Relaxed structures from a DFT study of FeCp2 adsorbed on α-cristobalite SiO2(101) with 4.9 single silanols per nm²

They can include metastable forms and reference structures, such as a clean host or a free molecule. Learned potentials proposed many of the starting structures, and made any amorphous part.

A slab (C10FeH26O64Si32), relaxed in r2SCAN+rVV10 with the first 40 atoms held:
133
Lattice="12.8567 0 0 -2.0524 12.6918 0 0 0 29" pbc="T T F"
H 7.08 2.814 5
H 3.353 5.987 5
H -0.375 9.16 5
H 8.755 12.333 5
H 1.73 0.184 5.474
H 10.859 3.357 5.474
H 7.132 6.53 5.474
H 3.405 9.703 5.474
O 5.86 1.102 6.332
O 2.133 4.275 6.332
O 11.262 7.448 6.332
O 7.535 10.621 6.332
Si 6.589 2.542 6.355
Si 2.862 5.715 6.355
Si -0.866 8.888 6.355
Si 8.264 12.061 6.355
Si 2.254 0.294 6.843
O 9.267 0.518 6.773
Si 11.383 3.467 6.843
O 5.539 3.691 6.773
Si 7.656 6.64 6.843
O 1.812 6.864 6.773
Si 3.929 9.813 6.843
O 10.941 10.037 6.773
O 0 2.816 6.898
O 9.129 5.989 6.898
O 5.402 9.162 6.898
O 1.675 12.335 6.898
Si 5.232 0.017 7.345
O 2.383 1.84 7.29
Si 1.505 3.19 7.345
O 11.512 5.013 7.29
Si 10.634 6.363 7.345
O 7.785 8.186 7.29
Si 6.907 9.536 7.345
O 4.058 11.358 7.29
O 7.806 2.577 7.414
O 4.078 5.75 7.414
O 0.351 8.923 7.414
O 9.48 12.096 7.414
Si 1.649 8.069 7.84
Si 9.101 1.717 7.851
O 10.408 2.668 7.866
Si 5.378 4.893 7.853
O 6.681 5.847 7.864
O 2.956 9.016 7.865
Si 10.781 11.238 7.85
O -0.775 12.195 7.864
O 5.284 0.668 8.816
O 1.519 3.792 8.848
O 10.661 6.987 8.834
O 6.955 10.15 8.835
O 8.869 1.136 9.34
O 1.413 7.499 9.327
O 10.604 10.656 9.346
O 5.183 4.336 9.357
O 1.816 11.646 10.193
Si 4.633 0.38 10.257
O 0.086 2.164 10.332
Si 0.91 3.557 10.325
O 9.27 5.274 10.252
Si 10.025 6.707 10.288
O 5.565 8.466 10.296
Si 6.341 9.885 10.3
O 3.592 1.558 10.61
O 5.303 11.076 10.635
O -0.072 4.781 10.697
O 8.994 7.895 10.657
Si 1.977 7.697 10.825
Si 9.397 1.295 10.86
Si 5.691 4.501 10.886
O 3.434 7.017 10.941
Si -1.742 10.845 10.87
O 10.864 0.634 10.995
O 7.167 3.88 11.065
O -0.258 10.242 11.071
O 2.14 9.251 11.232
O 9.538 2.85 11.277
O 5.787 6.049 11.345
Si 1.285 10.617 11.331
O -1.648 12.405 11.28
O 5.796 0.382 11.379
Si 12.377 1.062 11.368
O 2.095 3.535 11.426
Si 8.709 4.234 11.366
O 11.188 6.712 11.411
Si 4.941 7.425 11.362
O 7.508 9.902 11.415
O 8.378 0.514 11.847
Si 3.419 2.668 11.779
O 4.671 3.689 11.837
Si -0.308 5.941 11.801
O 0.948 6.959 11.824
Si 8.833 9.043 11.797
O 10.096 10.05 11.832
Si 5.054 12.209 11.763
O 12.501 1.736 12.842
O 8.839 4.903 12.844
O 5.03 8.172 12.808
O 1.468 11.314 12.796
H 2.75 5.428 12.976
H 2.373 11.342 13.136
H 3.117 0.998 13.217
O 3.287 1.947 13.223
H 9.723 4.958 13.225
O 4.697 11.496 13.183
O -0.552 5.352 13.292
H 8.312 7.521 13.338
O 8.713 8.392 13.271
H 5.048 10.607 13.316
H 12.264 1.209 13.608
H 4.669 7.683 13.559
H 0.223 5.134 13.826
C 3.068 5.838 13.921
H 4.918 4.66 14.368
H 1.492 7.367 14.376
H 1.034 3.131 14.516
C 4.228 5.438 14.657
C 2.402 6.864 14.665
C 1.346 3.531 15.471
H 3.28 2.473 15.803
Fe 2.549 5.153 15.751
C 4.274 6.214 15.856
C 3.147 7.092 15.862
H -0.258 5.013 15.999
C 2.538 3.167 16.164
C 0.672 4.524 16.249
H 5.013 6.127 16.637
H 2.889 7.787 16.646
C 2.6 3.93 17.367
C 1.451 4.773 17.418
H 3.398 3.903 18.093
H 1.222 5.49 18.19

A slab (C10FeH26O64Si32), relaxed in r2SCAN+rVV10 with the first 40 atoms held:
133
Lattice="12.8567 0 0 -2.0524 12.6918 0 0 0 29" pbc="T T F"
H 7.08 2.814 5
H 3.353 5.987 5
H -0.375 9.16 5
H 8.755 12.333 5
H 1.73 0.184 5.474
H 10.859 3.357 5.474
H 7.132 6.53 5.474
H 3.405 9.703 5.474
O 5.86 1.102 6.332
O 2.133 4.275 6.332
O 11.262 7.448 6.332
O 7.535 10.621 6.332
Si 6.589 2.542 6.355
Si 2.862 5.715 6.355
Si -0.866 8.888 6.355
Si 8.264 12.061 6.355
Si 2.254 0.294 6.843
O 9.267 0.518 6.773
Si 11.383 3.467 6.843
O 5.539 3.691 6.773
Si 7.656 6.64 6.843
O 1.812 6.864 6.773
Si 3.929 9.813 6.843
O 10.941 10.037 6.773
O 0 2.816 6.898
O 9.129 5.989 6.898
O 5.402 9.162 6.898
O 1.675 12.335 6.898
Si 5.232 0.017 7.345
O 2.383 1.84 7.29
Si 1.505 3.19 7.345
O 11.512 5.013 7.29
Si 10.634 6.363 7.345
O 7.785 8.186 7.29
Si 6.907 9.536 7.345
O 4.058 11.358 7.29
O 7.806 2.577 7.414
O 4.078 5.75 7.414
O 0.351 8.923 7.414
O 9.48 12.096 7.414
Si 10.778 11.242 7.839
Si 9.107 1.718 7.851
O 10.407 2.677 7.862
Si 5.377 4.891 7.855
O 6.68 5.846 7.864
Si 1.649 8.065 7.853
O 2.952 9.019 7.866
O -0.772 12.19 7.865
O 5.265 0.625 8.839
O 1.554 3.841 8.817
O 10.64 6.989 8.837
O 6.93 10.162 8.833
O 8.937 1.121 9.34
O 10.544 10.67 9.325
O 5.176 4.322 9.354
O 1.444 7.498 9.354
O 0.111 2.145 10.194
O 5.474 8.487 10.234
Si 4.64 0.386 10.305
Si 0.886 3.565 10.251
O 9.199 5.352 10.296
Si 9.998 6.757 10.3
Si 6.267 9.901 10.278
O 1.784 11.671 10.314
O 3.619 1.598 10.625
O -0.149 4.755 10.59
O 5.254 11.107 10.633
O 9.018 7.981 10.673
Si 11.076 10.879 10.831
Si 9.429 1.342 10.869
Si 5.672 4.51 10.886
Si 1.931 7.673 10.887
O -0.329 10.19 10.985
O 10.909 0.735 11.109
O 7.137 3.877 11.093
O 3.406 7.064 11.096
O 9.543 2.912 11.216
O -1.601 12.436 11.224
Si 12.455 1.112 11.339
O 5.79 6.073 11.281
O 2.027 9.227 11.324
O 5.803 0.403 11.424
O 2.036 3.575 11.387
Si 8.675 4.264 11.386
O 11.183 6.745 11.409
Si 4.949 7.446 11.365
O 7.412 9.886 11.417
Si 1.186 10.608 11.373
Si -0.364 5.862 11.749
O 8.389 0.567 11.824
Si 3.364 2.727 11.756
O 4.623 3.735 11.847
O 0.904 6.862 11.843
Si 8.784 9.126 11.799
O 10.024 10.162 11.817
Si 5.082 12.237 11.79
O -0.167 1.809 12.799
O 5.102 8.145 12.831
O 1.289 11.316 12.832
O 8.816 4.853 12.888
H -0.798 8.769 13.002
H 0.748 1.791 13.118
O 3.002 2.011 13.177
H -0.432 4.181 13.224
H 9.707 4.995 13.224
O -0.663 5.117 13.168
O 4.92 11.553 13.245
H 5.956 8.059 13.271
O 8.549 8.507 13.277
H 4.852 10.594 13.283
H 3.429 1.166 13.357
H 1.058 10.776 13.605
H 9.321 8.378 13.84
H 2.49 8.744 13.783
C -1.03 8.93 14.043
H -1.002 11.165 14.246
C -1.118 10.195 14.706
H 11.6 6.844 14.825
C 2.199 8.78 14.822
C 11.56 7.908 15.007
H 1.746 6.643 15.282
H 2.377 10.957 15.327
C 1.826 7.664 15.623
Fe 0.307 9.012 15.569
C 2.129 9.952 15.635
C -1.426 9.954 16.076
C 11.317 8.545 16.263
H -1.536 10.706 16.841
C 1.527 8.143 16.933
C 1.709 9.557 16.939
H 11.118 8.043 17.197
H 1.185 7.545 17.764
H 1.541 10.216 17.777

A slab (C10FeH26O64Si32), relaxed in r2SCAN+rVV10 with the first 40 atoms held:
133
Lattice="12.8567 0 0 -2.0524 12.6918 0 0 0 29" pbc="T T F"
H 7.08 2.814 5
H 3.353 5.987 5
H -0.375 9.16 5
H 8.755 12.333 5
H 1.73 0.184 5.474
H 10.859 3.357 5.474
H 7.132 6.53 5.474
H 3.405 9.703 5.474
O 5.86 1.102 6.332
O 2.133 4.275 6.332
O 11.262 7.448 6.332
O 7.535 10.621 6.332
Si 6.589 2.542 6.355
Si 2.862 5.715 6.355
Si -0.866 8.888 6.355
Si 8.264 12.061 6.355
Si 2.254 0.294 6.843
O 9.267 0.518 6.773
Si 11.383 3.467 6.843
O 5.539 3.691 6.773
Si 7.656 6.64 6.843
O 1.812 6.864 6.773
Si 3.929 9.813 6.843
O 10.941 10.037 6.773
O 0 2.816 6.898
O 9.129 5.989 6.898
O 5.402 9.162 6.898
O 1.675 12.335 6.898
Si 5.232 0.017 7.345
O 2.383 1.84 7.29
Si 1.505 3.19 7.345
O 11.512 5.013 7.29
Si 10.634 6.363 7.345
O 7.785 8.186 7.29
Si 6.907 9.536 7.345
O 4.058 11.358 7.29
O 7.806 2.577 7.414
O 4.078 5.75 7.414
O 0.351 8.923 7.414
O 9.48 12.096 7.414
Si 9.101 1.719 7.847
O 10.409 2.669 7.866
Si 5.38 4.893 7.852
O 6.681 5.85 7.862
Si 1.65 8.064 7.854
O 2.953 9.02 7.863
Si 10.778 11.239 7.854
O -0.774 12.191 7.865
O 5.236 0.642 8.834
O 1.54 3.808 8.834
O 10.666 7.003 8.824
O 6.943 10.181 8.822
O 8.858 1.148 9.336
O 5.21 4.328 9.355
O 1.462 7.488 9.352
O 10.567 10.679 9.356
O 9.259 5.288 10.225
O 5.472 8.503 10.201
Si 4.586 0.412 10.292
O 0.114 2.136 10.276
Si 0.895 3.555 10.288
Si 10.01 6.722 10.264
Si 6.263 9.914 10.253
O 1.739 11.692 10.29
O 3.591 1.633 10.642
O -0.131 4.763 10.607
O 8.961 7.901 10.608
O 5.243 11.112 10.6
Si 9.38 1.32 10.855
Si 5.696 4.546 10.886
Si 1.936 7.695 10.889
Si 11.044 10.852 10.895
O 10.851 0.679 10.99
O 7.166 3.932 11.134
O 3.415 7.092 11.127
O -0.341 10.234 11.101
O 9.521 2.872 11.279
O 5.813 6.114 11.261
O 2.042 9.259 11.269
O -1.713 12.404 11.337
O 5.765 0.408 11.4
Si 12.366 1.1 11.365
O 2.047 3.58 11.419
Si 8.72 4.27 11.374
O 11.168 6.753 11.393
Si 4.959 7.479 11.355
O 7.421 9.908 11.387
Si 1.194 10.63 11.393
Si -0.366 5.888 11.75
Si 8.735 9.033 11.743
O 8.353 0.532 11.828
Si 3.398 2.763 11.797
O 4.646 3.785 11.839
O 0.897 6.894 11.837
O 10.006 10.027 11.829
Si 5.025 12.23 11.754
O 12.522 1.874 12.789
O 8.962 4.965 12.831
O 5.186 8.198 12.805
O 1.311 11.268 12.881
H 8.152 11.694 13.106
H 9.876 4.935 13.151
O -0.715 5.157 13.165
H 6.083 8.118 13.158
O 8.389 8.319 13.169
H 4.941 10.559 13.235
H 2.194 11.458 13.218
O 4.742 11.501 13.181
O 3.299 2.111 13.272
H -0.33 4.284 13.302
H 8.725 7.424 13.301
H 2.636 1.43 13.412
H 12.128 1.447 13.562
C 8.596 12.206 13.944
H 9.197 1.18 14.316
H 10.418 10.984 14.392
C 10.113 0.677 14.585
C 9.797 11.835 14.626
H 6.595 9.761 14.967
C 12.055 0.072 15.693
C 10.983 1.021 15.668
C 6.921 10.27 15.861
Fe 8.211 11.831 15.882
H 5.433 11.923 16.078
H 0.004 0.048 16.41
H 10.839 1.835 16.362
H 8.779 9.15 16.4
C 6.308 11.414 16.451
C 8.084 9.946 16.62
C 7.094 11.798 17.579
C 8.191 10.891 17.683
H 6.906 12.646 18.22
H 8.98 10.932 18.418

A slab (C10FeH26O64Si32), relaxed in r2SCAN+rVV10 with the first 40 atoms held:
133
Lattice="12.8567 0 0 -2.0524 12.6918 0 0 0 29" pbc="T T F"
H 7.08 2.814 5
H 3.353 5.987 5
H -0.375 9.16 5
H 8.755 12.333 5
H 1.73 0.184 5.474
H 10.859 3.357 5.474
H 7.132 6.53 5.474
H 3.405 9.703 5.474
O 5.86 1.102 6.332
O 2.133 4.275 6.332
O 11.262 7.448 6.332
O 7.535 10.621 6.332
Si 6.589 2.542 6.355
Si 2.862 5.715 6.355
Si -0.866 8.888 6.355
Si 8.264 12.061 6.355
Si 2.254 0.294 6.843
O 9.267 0.518 6.773
Si 11.383 3.467 6.843
O 5.539 3.691 6.773
Si 7.656 6.64 6.843
O 1.812 6.864 6.773
Si 3.929 9.813 6.843
O 10.941 10.037 6.773
O 0 2.816 6.898
O 9.129 5.989 6.898
O 5.402 9.162 6.898
O 1.675 12.335 6.898
Si 5.232 0.017 7.345
O 2.383 1.84 7.29
Si 1.505 3.19 7.345
O 11.512 5.013 7.29
Si 10.634 6.363 7.345
O 7.785 8.186 7.29
Si 6.907 9.536 7.345
O 4.058 11.358 7.29
O 7.806 2.577 7.414
O 4.078 5.75 7.414
O 0.351 8.923 7.414
O 9.48 12.096 7.414
Si 1.649 8.067 7.846
Si 9.104 1.718 7.856
O 10.408 2.673 7.865
Si 5.375 4.893 7.852
O 6.681 5.845 7.865
O 2.956 9.017 7.865
Si 10.78 11.237 7.854
O -0.775 12.193 7.863
O 5.272 0.664 8.82
O 1.51 3.82 8.832
O 10.666 6.986 8.831
O 6.946 10.169 8.826
O 1.433 7.502 9.341
O 8.904 1.154 9.357
O 5.156 4.335 9.352
O 10.603 10.652 9.351
O 1.798 11.644 10.202
Si 4.609 0.382 10.256
O 0.087 2.161 10.285
Si 0.87 3.577 10.293
O 9.216 5.342 10.289
Si 10.025 6.747 10.287
O 5.575 8.465 10.274
Si 6.311 9.907 10.279
O 3.563 1.559 10.605
O 9.017 7.965 10.615
O 5.263 11.088 10.612
O -0.134 4.786 10.661
Si 9.392 1.335 10.893
Si 5.665 4.489 10.881
Si 1.968 7.692 10.854
Si -1.754 10.859 10.88
O 7.142 3.87 11.041
O 3.442 7.054 11.002
O 10.865 0.713 11.096
O -0.275 10.253 11.106
O 9.501 2.892 11.31
O 5.779 6.04 11.338
O 2.11 9.248 11.267
O -1.652 12.424 11.252
O 5.766 0.397 11.386
Si 12.402 1.097 11.389
O 2.062 3.582 11.392
Si 8.67 4.272 11.383
O 11.19 6.756 11.405
Si 4.966 7.436 11.366
O 7.476 9.952 11.399
Si 1.27 10.625 11.353
Si 5.031 12.222 11.748
O 8.351 0.527 11.837
Si 3.358 2.686 11.75
O 4.646 3.663 11.829
Si -0.329 5.93 11.798
O 0.947 6.923 11.837
Si 8.797 9.085 11.765
O 10.079 10.063 11.848
O 5.159 8.21 12.795
O 1.488 11.334 12.808
O 12.545 1.721 12.879
O 8.889 4.866 12.88
H 8.721 5.801 13.043
H 2.84 5.389 13.109
H 2.396 11.312 13.142
H 0.582 1.834 13.221
O 3.036 1.97 13.177
O 8.552 8.331 13.189
O 4.68 11.489 13.163
H 3.284 1.042 13.262
O -0.452 5.309 13.286
H 5.019 10.592 13.269
H 11.636 4.759 13.467
H 7.644 8.366 13.505
H 4.707 7.806 13.553
C 3.332 5.86 13.945
H 5.086 4.527 14.338
H 1.978 7.593 14.38
C 4.52 5.407 14.6
C 2.871 7.037 14.622
H 1.109 3.651 14.88
C 4.793 6.295 15.685
C 3.777 7.305 15.7
C 1.518 4.036 15.801
Fe 2.952 5.463 15.875
H 3.283 2.716 16.169
H 0.209 5.799 16.202
H 5.607 6.205 16.389
H 3.69 8.107 16.416
C 2.673 3.549 16.482
C 1.043 5.184 16.501
C 2.912 4.397 17.604
C 1.904 5.407 17.616
H 3.73 4.309 18.303
H 1.826 6.216 18.326
